Relaxed crystal structures

ZrBeGe (P63/mmc), relaxed in r2SCAN:
{"group": "P6_3/mmc", "cell": {"a": 3.776, "c": 7.354}, "sites": [["Zr", "2a", 0, 0, 0], ["Be", "2c", "1/3", "2/3", 0.25], ["Ge", "2d", "1/3", "2/3", 0.75]]}

TiBeB (P63/mmc), relaxed in r2SCAN:
{"group": "P6_3/mmc", "cell": {"a": 3.282, "c": 6.258}, "sites": [["Ti", "2a", 0, 0, 0], ["Be", "2c", "1/3", "2/3", 0.25], ["B", "2d", "1/3", "2/3", 0.75]]}

TiBeB (Imma), relaxed in r2SCAN:
{"group": "Imma", "cell": {"a": 2.994, "b": 3.394, "c": 11.648}, "sites": [["Ti", "4e", 0, 0.25, 0.6422], ["Be", "4e", 0, 0.25, 0.0467], ["B", "4e", 0, 0.25, 0.2122]]}

LiBeB (P21/m), relaxed in r2SCAN:
{"group": "P2_1/m", "cell": {"a": 3.706, "b": 3.002, "c": 5.814, "beta": 98.83}, "sites": [["Li", "2e", 0.7768, 0.25, 0.6657], ["Be", "2e", 0.6485, 0.25, 0.1081], ["B", "2e", 0.118, 0.25, 0.026]]}

ZrBeB (P-6m2), relaxed in r2SCAN:
{"group": "P-6m2", "cell": {"a": 3.414, "c": 3.489}, "sites": [["Zr", "1a", 0, 0, 0], ["Be", "1d", "1/3", "2/3", 0.5], ["B", "1f", "2/3", "1/3", 0.5]]}

ScBeSi (P63/mmc), relaxed in r2SCAN:
{"group": "P6_3/mmc", "cell": {"a": 3.756, "c": 7.409}, "sites": [["Sc", "2a", 0, 0, 0], ["Be", "2c", "1/3", "2/3", 0.25], ["Si", "2d", "1/3", "2/3", 0.75]]}
